Relaxed surfaces of Li2AgF4 (C2/c)

Miller indices refer to the conventional cell with roughly a = 11.3 Å, b = 6.0 Å, c = 5.1 Å, beta = 106.4°. A slab's termination, or an adsorbate's site, needn't be the most stable one. Unless it was free, the lattice is the bulk crystal's, which may come from another functional.

A (001) slab (12 Ag, 48 F and 24 Li atoms), relaxed in r2SCAN:
84
Lattice="6.2548 0 0 -0.938 10.2348 0 0 0 28.7108" pbc="T T F"
F 0.831 1.944 7.908
F 2.108 4.542 8.012
F 3.577 7.223 7.95
F 4.879 9.75 7.989
Li 1.339 0.147 8.44
Ag 5.144 1.423 8.408
Li 2.489 2.725 8.401
Li 3.759 5.394 8.438
Li 5.378 7.811 8.392
F 3.141 0.866 8.774
F 4.372 3.342 8.753
F 0.837 8.578 8.815
F 5.662 5.91 8.867
Ag 2.816 8.384 9.471
Ag 0.749 4.463 9.559
F 0.797 0.475 10.332
F 2.071 2.977 10.29
F 4.736 8.056 10.283
F 3.35 5.551 10.377
Li 2.73 1.042 10.714
Li 3.852 3.667 10.757
Li 5.239 6.256 10.765
Li 0.134 8.85 10.831
F 4.433 1.833 11.233
F 5.669 4.351 11.185
F 2.068 9.411 11.155
F 0.772 6.915 11.296
Ag 0.148 1.635 11.94
Ag 2.709 6.633 12.054
F 2.106 1.351 12.623
F 3.365 3.954 12.745
F 4.696 6.475 12.683
F -0.231 9.067 12.746
Li 3.864 2.017 13.137
Li 5.197 4.621 13.149
Li 1.61 9.73 13.132
Li 0.218 7.143 13.179
F 5.697 2.754 13.57
F 2.071 7.857 13.616
F 4.337 0.178 13.652
F 0.732 5.306 13.675
Ag 2.036 3.816 14.355
Ag 4.694 8.934 14.355
F 3.34 2.326 15.035
F 4.629 4.878 15.14
F -0.266 7.454 15.059
F 1.063 10.01 15.094
Li 3.854 0.489 15.532
Li 5.129 3.011 15.562
Li 0.208 5.616 15.574
Li 1.524 8.137 15.579
F 5.63 1.157 16.027
F 0.707 3.678 15.966
F 3.364 8.8 15.965
F 1.966 6.281 16.088
Ag 1.363 1 16.657
Ag 3.924 5.997 16.771
F 3.299 0.717 17.415
F 4.658 3.282 17.526
F -0.361 5.8 17.478
F 1.066 8.456 17.556
Li 5.087 1.376 17.946
Li 2.999 9.017 17.88
Li 0.22 3.965 17.953
Li 1.342 6.591 17.996
F 0.722 2.082 18.334
F 2.001 4.655 18.421
F 3.275 7.157 18.379
F 4.652 9.811 18.428
Ag 3.322 3.169 19.152
Ag 0.318 9.483 19.24
F 4.664 1.722 19.844
F 0.931 6.766 19.937
F 2.297 9.289 19.896
F -0.3 4.291 19.958
Li 0.313 2.238 20.273
Li 1.582 4.907 20.31
Ag 5.183 6.209 20.303
Li 2.732 7.486 20.271
Li 4.01 10.056 20.319
F 1.964 3.091 20.699
F 4.509 8.117 20.722
F 0.495 0.409 20.761
F 3.241 5.689 20.803

A (001) slab (6 Ag, 24 F and 12 Li atoms), relaxed in r2SCAN with the first 18 atoms held:
42
Lattice="5.7667 0 0 -2.8833 5.5505 0 0 0 28.6239" pbc="T T F"
F 3.607 1.184 11.883
F 0.71 1.169 11.97
Li -0.735 2.47 12.389
Li 2.206 2.47 12.389
F 0.71 3.771 12.808
F 3.607 3.756 12.895
Ag 1.442 0.047 13.582
F 2.16 1.89 14.269
F -0.71 1.875 14.355
Li 0.735 3.176 14.774
Li 3.561 3.176 14.774
F -0.71 4.476 15.193
F 2.16 4.462 15.28
Ag 4.325 0.753 15.967
F 0.71 2.581 16.741
F 3.607 2.595 16.654
Li -0.735 3.881 17.159
Li 2.206 3.881 17.159
F -1.944 5.498 7.21
Li -0.505 1.131 7.823
Li 2.033 1.486 7.765
F 3.698 2.28 8.001
F 0.63 2.486 8.174
Ag -1.321 4.19 8.711
F 2.221 0.503 9.46
F 5.067 0.448 9.579
Li 0.723 1.834 10.016
Li 3.582 1.798 10.008
F -0.759 3.083 10.421
F 2.166 3.05 10.522
Ag 1.446 4.892 11.2
F 0.697 5.182 17.564
F -2.134 5.137 17.695
Ag 1.409 1.44 18.358
F 2.139 3.277 18.995
F -0.636 3.352 19.273
Li 0.778 4.631 19.422
Li -2.155 4.587 19.822
F 5.058 0.266 19.931
F 2.287 0.467 20.022
Ag 4.075 1.932 20.531
F 3.34 3.559 21.38

A (11-1) slab (6 Ag, 24 F and 12 Li atoms), relaxed in r2SCAN:
42
Lattice="6.2548 0 0 -2.3439 6.5351 0 0 0 24.9799" pbc="T T F"
F 2.98 3.513 7.268
Li 1.243 2.793 7.537
F -0.485 2.03 7.569
F -1.835 5.849 8.232
Li 2.697 5.065 8.342
F 0.8 4.349 8.504
Ag 4.38 3.029 8.738
Ag 0.067 6.257 8.902
F 1.774 1.709 9.018
Li -0.087 0.933 9.132
F 4.423 0.095 9.32
F 3.048 4.079 10.012
Li 1.237 3.33 10.211
F -0.545 2.517 10.288
F 0.428 0.049 10.936
Li 2.564 5.745 11.082
F 0.721 5.001 11.279
F 1.707 2.439 11.893
Li -0.086 1.636 11.956
F 4.338 0.832 12.214
Ag 3.677 2.807 12.49
Ag -0.622 6.075 12.49
F 3.015 4.782 12.766
Li 1.186 3.978 13.024
F -0.608 3.176 13.087
F 0.378 0.613 13.701
Li 2.446 6.404 13.898
F 0.671 5.565 14.044
F 1.644 3.097 14.692
Li -0.138 2.285 14.769
F 4.306 1.535 14.968
F 2.931 5.519 15.66
Li 1.186 4.682 15.848
F -0.675 3.906 15.962
Ag -1.311 5.892 16.078
Ag 2.974 2.585 16.242
F 0.299 1.265 16.476
Li 4.657 0.549 16.638
F 0.59 6.3 16.747
Li -0.144 2.821 17.443
F 1.584 3.584 17.411
F 4.374 2.101 17.712

A (111) slab (8 Ag, 32 F and 16 Li atoms), relaxed in r2SCAN:
56
Lattice="6.2548 0 0 -1.4059 7.485 0 0 0 28.1547" pbc="T T F"
F 0.294 1.034 7.271
Li 1.951 0.764 7.995
F -0.009 3.824 8.279
F 3.708 0.805 8.726
F 0.21 6.631 8.802
Ag 5.727 1.39 9.084
Li 1.584 3.721 9.154
Ag 5.022 5.192 9.153
F 3.505 3.744 9.465
F 1.474 1.94 9.594
Li 1.779 6.709 9.781
Li 3.267 1.952 10.296
F 3.645 6.377 10.261
F 1.358 4.936 10.551
F 5.036 1.685 11.079
Li 3.215 4.68 11.234
F 2.772 0.19 11.341
F 2.737 2.929 11.979
Li 3.192 7.464 12.025
F 4.988 4.499 12.061
Ag 1.413 1.367 12.405
Ag 0.698 5.09 12.518
Li 4.539 2.732 12.78
F -1.29 7.263 12.848
F 2.677 5.698 12.854
F 0.097 2.513 13.563
F 4.068 1.043 13.678
Li 4.432 5.521 13.661
Li 5.895 0.758 14.493
F 0.004 5.236 14.476
F 3.975 3.766 14.591
F 1.395 0.581 15.3
F 3.956 6.501 15.307
Li -0.467 3.547 15.375
Ag 3.374 1.189 15.637
Ag 2.659 4.912 15.75
F 5.339 1.78 16.094
Li -0.526 6.3 16.13
F 1.335 3.35 16.176
F 1.3 6.089 16.814
Li 0.857 1.599 16.92
F 5.29 4.594 17.076
F 2.714 1.343 17.603
Li 0.805 4.327 17.859
F -0.98 7.387 17.894
Li 0.887 7.055 18.374
F 2.598 4.339 18.561
F 0.566 2.535 18.689
Ag 5.305 1.087 19.002
Li 2.488 2.558 19.001
Ag 4.6 4.889 19.071
F 0.364 5.474 19.428
F 2.456 7.133 19.353
F 4.081 2.455 19.875
Li 2.121 5.515 20.159
F 3.778 5.245 20.884
